Relaxed point defects in CuLiZnAl2Se2S3 (C2221)

Each is one defect in a periodic cell, named by the atoms that it adds and removes. Nearby atoms may have rearranged, and its site needn't be the most stable one. Unless it was free, the lattice is the bulk crystal's, which may come from another functional.

As in place of one Se atom (Al36AsCu18Li18S54Se35Zn18, charge -1), relaxed in r2SCAN:
180
Lattice="13.3594 8.1797 0 13.3594 -8.1797 0 0 0 -16.6826" pbc="T T T"
Al 14.597 -5.458 -16.673
Zn 6.633 -2.762 -16.659
Al 17.182 -2.729 -16.674
Al 3.819 -0.003 -16.681
Li 9.649 -0.005 -16.676
Al 14.621 0.006 -16.676
Cu 25.449 -0.018 -16.663
Zn 6.643 2.737 -16.676
Cu 12.112 2.731 -16.678
Zn 20.086 0.086 -16.591
S 15.83 -4.042 -15.397
S 2.471 -1.304 -15.398
S 15.849 1.418 -15.399
As 21.582 1.415 -15.381
S 13.343 -6.747 -15.288
Se 8.141 -1.401 -15.294
Se 18.566 -1.394 -15.307
S 13.364 -1.283 -15.287
Se 5.211 1.333 -15.286
Se 8.139 4.07 -15.29
Se 18.555 4.061 -15.264
S 13.366 4.155 -15.285
S 10.9 -4.006 -15.165
S 24.24 -1.33 -15.163
S 10.874 1.419 -15.183
Al 22.842 0.052 -13.954
Zn 20.16 2.642 -13.984
Al 12.078 -5.467 -13.885
Li 17.059 -5.451 -13.899
Al 9.526 -2.735 -13.884
Cu 14.604 -2.726 -13.896
Zn 20.072 -2.681 -13.9
Cu 1.234 0.003 -13.898
Zn 6.715 -0.007 -13.906
Al 12.105 0.003 -13.897
Li 17.087 0.004 -13.9
Al 9.53 2.732 -13.904
Cu 14.616 2.723 -13.899
Al 12.104 5.454 -13.9
Li 17.053 5.454 -13.901
S 10.873 -1.406 -12.612
S 24.245 1.291 -12.598
S 10.877 4.028 -12.615
S 13.354 -4.161 -12.51
Se 18.573 -4.053 -12.52
Se 8.13 -4.049 -12.496
Se 5.208 -1.33 -12.513
Se 21.521 -1.348 -12.494
S 13.363 1.294 -12.508
Se 8.139 1.395 -12.508
Se 18.574 1.417 -12.513
S 13.362 6.741 -12.5
S 15.845 -1.413 -12.403
S 2.477 1.309 -12.399
S 15.843 4.034 -12.394
Zn 20.006 -0.005 -11.166
Li 9.647 -5.454 -11.139
Al 14.604 -5.449 -11.123
Zn 6.649 -2.731 -11.126
Cu 12.107 -2.727 -11.123
Al 17.183 -2.726 -11.122
Al 3.819 0.001 -11.12
Li 9.648 0.004 -11.119
Al 14.616 0.001 -11.12
Cu 25.479 -0.002 -11.109
Zn 6.641 2.735 -11.127
Cu 12.112 2.724 -11.118
Al 17.19 2.72 -11.115
Al 14.611 5.447 -11.118
Li 9.66 5.452 -11.12
S 15.839 -4.036 -9.838
S 2.479 -1.309 -9.835
S 15.835 1.417 -9.828
S 13.365 -6.743 -9.719
Se 8.142 -1.388 -9.726
Se 18.573 -1.388 -9.733
S 13.355 -1.292 -9.732
Se 5.214 1.339 -9.727
Se 21.497 1.329 -9.739
Se 8.146 4.058 -9.731
Se 18.571 4.068 -9.716
S 13.355 4.159 -9.722
S 10.872 -4.039 -9.624
S 24.238 -1.309 -9.615
S 10.875 1.417 -9.621
Al 12.103 -5.452 -8.34
Li 17.06 -5.453 -8.343
Al 9.535 -2.727 -8.341
Cu 14.602 -2.726 -8.345
Zn 20.069 -2.72 -8.348
Cu 1.247 -0.001 -8.334
Zn 6.711 0.001 -8.341
Al 12.107 0 -8.341
Li 17.064 -0.001 -8.342
Al 22.888 0.003 -8.343
Al 9.535 2.726 -8.338
Cu 14.602 2.726 -8.334
Zn 20.073 2.726 -8.347
Al 12.104 5.455 -8.335
Li 17.057 5.453 -8.336
S 10.878 -1.417 -7.059
S 24.235 1.308 -7.057
S 10.874 4.036 -7.053
S 13.359 -4.158 -6.951
Se 18.572 -4.062 -6.959
Se 5.21 -1.334 -6.953
Se 18.571 1.394 -6.952
Se 8.144 -4.059 -6.947
Se 21.5 -1.335 -6.946
S 13.353 1.293 -6.946
Se 8.142 1.392 -6.946
S 13.36 6.746 -6.945
S 15.837 -1.417 -6.845
S 2.486 1.309 -6.841
S 15.839 4.035 -6.837
Li 9.648 -5.458 -5.557
Al 14.609 -5.454 -5.563
Zn 6.643 -2.728 -5.557
Cu 12.112 -2.726 -5.56
Al 17.181 -2.726 -5.563
Al 3.821 -0.002 -5.555
Li 9.66 0.006 -5.564
Al 14.609 0 -5.56
Zn 20.007 0.007 -5.552
Cu 25.468 -0.002 -5.557
Zn 6.641 2.724 -5.559
Cu 12.108 2.727 -5.555
Al 17.185 2.728 -5.553
Li 9.65 5.453 -5.555
Al 14.608 5.45 -5.554
S 15.837 -4.035 -4.282
S 2.48 -1.311 -4.274
S 15.835 1.417 -4.28
S 13.362 -6.748 -4.175
Se 8.144 -1.378 -4.187
Se 18.567 -1.393 -4.172
S 13.358 -1.292 -4.17
Se 5.208 1.335 -4.161
Se 21.5 1.338 -4.164
Se 8.142 4.05 -4.177
Se 18.579 4.058 -4.161
S 13.355 4.159 -4.167
S 10.875 -4.036 -4.068
S 24.235 -1.313 -4.063
S 10.878 1.416 -4.058
Al 12.101 -5.461 -2.785
Li 17.051 -5.454 -2.775
Al 9.528 -2.721 -2.789
Cu 14.602 -2.729 -2.778
Zn 20.074 -2.724 -2.778
Cu 1.24 -0.004 -2.775
Zn 6.711 -0.003 -2.774
Al 12.107 0 -2.773
Li 17.054 -0.003 -2.777
Al 22.882 -0.012 -2.766
Al 9.535 2.727 -2.775
Cu 14.604 2.728 -2.776
Al 12.101 5.455 -2.775
Li 17.066 5.451 -2.774
Zn 20.056 2.702 -2.74
S 10.873 -1.416 -1.499
S 24.248 1.301 -1.512
S 10.871 4.039 -1.492
S 13.353 -4.165 -1.392
Se 18.568 -4.067 -1.399
Se 8.144 -4.045 -1.401
Se 5.218 -1.337 -1.385
Se 21.482 -1.341 -1.4
S 13.358 1.293 -1.387
Se 8.141 1.395 -1.383
Se 18.55 1.37 -1.39
S 13.352 6.744 -1.385
S 15.835 -1.422 -1.279
S 2.473 1.307 -1.278
S 15.838 4.038 -1.283
Li 9.712 -5.402 -0.029
Cu 12.119 -2.717 0.001
Al 17.2 2.734 0
Al 14.609 5.449 0.002
Li 9.644 5.479 0.001

As in place of one Se atom (Al36AsCu18Li18S54Se35Zn18, charge +1), relaxed in r2SCAN:
180
Lattice="13.3594 8.1797 0 13.3594 -8.1797 0 0 0 -16.6826" pbc="T T T"
Li 9.708 -5.472 -16.677
Zn 6.643 -2.721 -16.678
Cu 12.095 -2.747 -16.668
Zn 19.952 -0.089 -16.681
Al 17.191 2.713 -16.679
S 15.813 -4.058 -15.414
S 2.488 -1.314 -15.403
S 15.837 1.404 -15.414
S 13.376 -6.744 -15.291
Se 8.15 -1.389 -15.297
Se 18.434 -1.437 -15.34
S 13.35 -1.296 -15.299
Se 5.214 1.339 -15.287
Se 8.148 4.066 -15.301
S 13.404 4.122 -15.304
Se 18.585 4.053 -15.28
S 10.862 -4.065 -15.158
S 24.372 -1.389 -15.243
S 10.88 1.429 -15.182
As 21.219 0.919 -14.846
Zn 19.945 -2.786 -14.043
Al 23.305 0.09 -14.007
Al 12.198 -5.397 -13.891
Li 17.065 -5.442 -13.904
Al 9.53 -2.71 -13.888
Cu 14.623 -2.703 -13.918
Cu 1.271 0.003 -13.903
Zn 6.712 0.001 -13.905
Al 12.11 0.005 -13.902
Li 17.023 0.003 -13.9
Al 9.535 2.722 -13.898
Cu 14.628 2.707 -13.888
Al 12.199 5.398 -13.889
Li 17.064 5.451 -13.896
Zn 20.015 2.763 -13.796
Se 21.244 -0.856 -13.015
S 10.885 -1.414 -12.617
S 24.387 1.354 -12.558
S 10.855 4.075 -12.623
S 13.406 -4.114 -12.49
Se 8.141 -4.033 -12.482
Se 18.592 -4.044 -12.504
Se 5.212 -1.328 -12.516
S 13.35 1.305 -12.505
Se 8.146 1.393 -12.506
Se 18.442 1.454 -12.475
S 13.388 6.746 -12.506
S 15.831 -1.398 -12.391
S 2.489 1.322 -12.4
S 15.819 4.058 -12.388
Li 9.646 5.515 -11.161
Li 9.661 -5.432 -11.132
Al 14.636 -5.44 -11.102
Zn 6.632 -2.698 -11.098
Cu 12.113 -2.715 -11.107
Al 17.175 -2.705 -11.125
Al 3.827 0.009 -11.117
Li 9.661 0.002 -11.118
Al 14.592 0.014 -11.101
Cu 25.546 -0.03 -11.068
Zn 19.889 0.138 -11.078
Zn 6.654 2.72 -11.114
Cu 12.099 2.747 -11.127
Al 14.616 5.466 -11.089
Al 17.11 2.779 -11.05
S 15.861 -4.014 -9.827
S 2.492 -1.296 -9.823
Se 21.512 1.339 -9.759
S 15.807 1.424 -9.796
Se 8.152 4.104 -9.775
S 13.388 -6.732 -9.709
Se 8.149 -1.38 -9.73
Se 18.602 -1.388 -9.745
S 13.348 -1.288 -9.715
Se 5.217 1.347 -9.726
Se 18.57 4.081 -9.701
S 13.347 4.167 -9.724
S 10.88 -4.037 -9.624
S 24.223 -1.3 -9.641
S 10.877 1.431 -9.63
Al 9.54 2.749 -8.362
Li 17.065 -5.45 -8.332
Al 12.111 -5.445 -8.334
Al 9.536 -2.725 -8.341
Cu 14.601 -2.722 -8.33
Zn 20.08 -2.727 -8.333
Cu 1.257 0 -8.321
Zn 6.716 0.008 -8.34
Al 12.094 0.011 -8.328
Li 17.066 -0.004 -8.34
Al 22.889 0.004 -8.339
Cu 14.582 2.743 -8.311
Zn 20.072 2.733 -8.337
Al 12.102 5.459 -8.338
Li 17.065 5.471 -8.317
S 10.865 -1.415 -7.055
S 24.232 1.309 -7.066
S 10.869 4.048 -7.065
Se 18.574 -4.05 -6.96
Se 8.142 1.422 -6.969
Se 18.575 1.392 -6.961
S 13.353 -4.154 -6.94
Se 8.148 -4.066 -6.949
Se 5.23 -1.33 -6.948
Se 21.502 -1.329 -6.95
S 13.342 1.302 -6.936
S 13.353 6.752 -6.95
S 15.842 -1.413 -6.841
S 2.49 1.312 -6.834
S 15.844 4.042 -6.839
Li 9.655 -5.458 -5.563
Al 14.607 -5.456 -5.559
Zn 6.648 -2.735 -5.557
Cu 12.093 -2.732 -5.557
Al 17.176 -2.725 -5.558
Al 3.831 -0.001 -5.557
Li 9.631 0.001 -5.562
Al 14.602 0.001 -5.559
Zn 19.997 0.003 -5.56
Cu 25.462 0 -5.562
Zn 6.645 2.735 -5.563
Cu 12.092 2.733 -5.555
Al 17.179 2.722 -5.561
Li 9.652 5.457 -5.562
Al 14.608 5.453 -5.56
S 15.837 -4.042 -4.278
S 2.488 -1.315 -4.282
S 15.842 1.41 -4.276
S 13.351 -6.754 -4.17
Se 8.147 -1.419 -4.151
Se 18.572 -1.39 -4.167
S 13.342 -1.298 -4.18
Se 5.229 1.333 -4.169
Se 21.505 1.332 -4.174
Se 18.577 4.049 -4.164
Se 8.148 4.063 -4.177
S 13.356 4.154 -4.174
S 10.865 -4.048 -4.054
S 24.237 -1.315 -4.062
S 10.863 1.412 -4.063
Al 12.099 -5.463 -2.784
Li 17.063 -5.469 -2.801
Al 9.535 -2.751 -2.753
Cu 14.575 -2.746 -2.804
Zn 20.065 -2.736 -2.794
Cu 1.255 -0.001 -2.798
Zn 6.719 -0.001 -2.78
Al 12.095 -0.008 -2.785
Li 17.066 0.001 -2.778
Al 22.884 -0.018 -2.792
Al 9.535 2.727 -2.78
Cu 14.607 2.724 -2.785
Zn 20.072 2.718 -2.782
Al 12.112 5.446 -2.784
Li 17.072 5.452 -2.787
S 10.873 -1.428 -1.488
S 24.227 1.284 -1.489
S 10.88 4.036 -1.497
S 13.34 -4.171 -1.392
Se 18.568 -4.08 -1.416
Se 5.219 -1.336 -1.394
Se 21.497 -1.347 -1.389
S 13.35 1.294 -1.402
Se 8.147 1.392 -1.382
Se 18.595 1.374 -1.378
S 13.388 6.733 -1.408
Se 8.142 -4.104 -1.34
S 15.801 -1.425 -1.324
S 2.489 1.299 -1.298
S 15.865 4.021 -1.293
Al 17.106 -2.776 -0.071
Al 14.61 -5.47 -0.028
Al 3.829 -0.002 -0.002
Li 9.662 0.006 0.001
Al 14.598 -0.005 -0.018
Cu 25.526 0.013 -0.036
Zn 6.638 2.718 -0.013
Cu 12.115 2.722 -0.009
Li 9.648 5.444 -0.018
Al 14.638 5.441 -0.015

As in place of one Se atom (Al36AsCu18Li18S54Se35Zn18, atomic moments summing to 0.5 μB), loosely relaxed in r2SCAN:
180
Lattice="13.3594 8.1797 0 13.3594 -8.1797 0 0 0 -16.6826" pbc="T T T"
Zn 6.625 -2.728 -16.673
Cu 12.1 -2.745 -16.666
S 15.848 -4.033 -15.401
S 2.473 -1.302 -15.403
S 15.842 1.408 -15.401
S 13.363 -6.737 -15.29
Se 8.143 -1.393 -15.304
Se 18.588 -1.378 -15.319
S 13.351 -1.296 -15.291
Se 5.215 1.334 -15.291
Se 8.148 4.063 -15.301
S 13.375 4.144 -15.292
Se 18.533 4.085 -15.287
S 10.853 -4.053 -15.167
S 24.281 -1.331 -15.192
As 21.38 1.263 -15.197
S 10.877 1.422 -15.184
Al 12.124 -5.449 -13.883
Li 17.068 -5.448 -13.9
Al 9.517 -2.719 -13.881
Cu 14.616 -2.717 -13.907
Zn 20.073 -2.71 -13.922
Cu 1.246 0.005 -13.897
Zn 6.713 -0.001 -13.902
Al 12.105 0.006 -13.901
Li 17.086 0.005 -13.908
Al 22.991 0.02 -13.912
Al 9.538 2.733 -13.902
Cu 14.618 2.72 -13.897
Zn 20.076 2.78 -13.904
Al 12.129 5.436 -13.901
Li 17.042 5.471 -13.891
S 10.883 -1.416 -12.622
Se 21.5 -1.288 -12.553
S 24.291 1.313 -12.585
S 10.881 4.039 -12.613
S 13.373 -4.142 -12.512
Se 8.137 -4.033 -12.476
Se 18.582 -4.047 -12.523
Se 5.209 -1.328 -12.511
S 13.359 1.296 -12.513
Se 8.146 1.394 -12.512
Se 18.575 1.416 -12.513
S 13.369 6.738 -12.509
S 15.846 -1.402 -12.411
S 2.48 1.32 -12.402
S 15.839 4.041 -12.396
Li 9.659 -5.448 -11.127
Al 14.613 -5.443 -11.118
Zn 6.639 -2.704 -11.106
Cu 12.112 -2.725 -11.12
Al 17.186 -2.715 -11.13
Al 3.82 0.009 -11.121
Li 9.655 0 -11.127
Al 14.613 0.007 -11.123
Zn 20.005 0.021 -11.132
Cu 25.503 -0.013 -11.097
Zn 6.645 2.731 -11.127
Cu 12.113 2.726 -11.119
Al 17.18 2.731 -11.118
Li 9.642 5.478 -11.143
Al 14.617 5.455 -11.112
S 15.85 -4.027 -9.842
S 2.488 -1.305 -9.832
S 15.84 1.418 -9.833
S 13.375 -6.74 -9.718
Se 8.144 -1.375 -9.726
Se 18.583 -1.385 -9.737
S 13.362 -1.292 -9.734
Se 5.214 1.342 -9.726
Se 21.507 1.343 -9.736
Se 8.144 4.071 -9.744
Se 18.569 4.07 -9.722
S 13.359 4.161 -9.728
S 10.876 -4.032 -9.622
S 24.237 -1.31 -9.625
S 10.874 1.416 -9.627
Al 12.105 -5.451 -8.343
Li 17.059 -5.45 -8.341
Al 9.533 -2.721 -8.341
Cu 14.603 -2.73 -8.344
Zn 20.072 -2.721 -8.342
Cu 1.252 -0.002 -8.332
Zn 6.712 0.009 -8.338
Al 12.102 -0.003 -8.346
Li 17.065 -0.003 -8.343
Al 22.895 0.003 -8.346
Al 9.537 2.732 -8.347
Cu 14.601 2.725 -8.338
Zn 20.072 2.731 -8.343
Al 12.1 5.449 -8.341
Li 17.062 5.458 -8.334
S 10.878 -1.418 -7.055
S 24.239 1.309 -7.062
S 10.876 4.032 -7.054
S 13.355 -4.16 -6.951
Se 18.572 -4.061 -6.958
Se 5.214 -1.326 -6.955
S 13.351 1.289 -6.955
Se 8.149 1.396 -6.95
Se 18.573 1.392 -6.956
S 13.357 6.741 -6.956
Se 8.147 -4.061 -6.948
Se 21.505 -1.329 -6.949
S 15.834 -1.416 -6.849
S 2.482 1.314 -6.839
S 15.838 4.038 -6.846
Li 9.655 -5.457 -5.564
Al 14.608 -5.451 -5.56
Zn 6.644 -2.726 -5.569
Cu 12.106 -2.733 -5.556
Al 17.177 -2.725 -5.569
Al 3.82 0.001 -5.558
Li 9.649 -0.007 -5.557
Al 14.604 -0.001 -5.564
Zn 20.001 -0.003 -5.561
Cu 25.475 -0.001 -5.568
Zn 6.644 2.723 -5.567
Cu 12.109 2.72 -5.558
Al 17.177 2.725 -5.564
Li 9.652 5.452 -5.565
Al 14.608 5.452 -5.562
S 15.84 -4.036 -4.28
S 2.481 -1.313 -4.28
S 15.833 1.415 -4.283
S 13.359 -6.749 -4.173
Se 8.139 -1.404 -4.163
Se 18.568 -1.398 -4.171
S 13.357 -1.299 -4.17
Se 5.215 1.335 -4.169
Se 21.499 1.338 -4.178
Se 8.143 4.053 -4.187
Se 18.572 4.066 -4.176
S 13.357 4.157 -4.173
S 10.871 -4.044 -4.057
S 24.244 -1.315 -4.076
S 10.872 1.411 -4.061
Al 12.104 -5.464 -2.782
Li 17.061 -5.455 -2.786
Al 9.531 -2.74 -2.769
Cu 14.597 -2.737 -2.78
Zn 20.065 -2.741 -2.796
Cu 1.247 -0.002 -2.785
Zn 6.714 0.006 -2.779
Al 12.101 -0.009 -2.781
Li 17.042 -0.015 -2.795
Al 22.887 -0.021 -2.798
Al 9.534 2.728 -2.783
Cu 14.599 2.722 -2.782
Zn 20.055 2.719 -2.782
Al 12.103 5.447 -2.785
Li 17.061 5.452 -2.782
S 10.874 -1.427 -1.488
S 24.231 1.289 -1.502
S 10.877 4.033 -1.497
S 13.351 -4.17 -1.386
Se 8.131 -4.08 -1.367
Se 18.569 -4.067 -1.4
Se 21.502 -1.355 -1.418
Se 5.213 -1.33 -1.4
S 13.353 1.285 -1.393
Se 8.147 1.395 -1.385
Se 18.535 1.392 -1.424
S 13.361 6.74 -1.401
S 15.83 -1.424 -1.287
S 2.482 1.31 -1.289
S 15.832 4.037 -1.289
Zn 20.028 0.035 -0.06
Li 9.678 -5.466 -0.014
Al 14.622 -5.453 0.001
Al 17.186 -2.72 -0.006
Al 3.821 0.001 -0.002
Li 9.656 0.003 0.002
Al 14.61 -0.003 -0.002
Cu 25.487 -0.002 -0.004
Zn 6.646 2.73 -0.001
Cu 12.115 2.724 -0.002
Al 17.175 2.729 -0.004
Li 9.658 5.46 -0.004
Al 14.611 5.452 -0.001
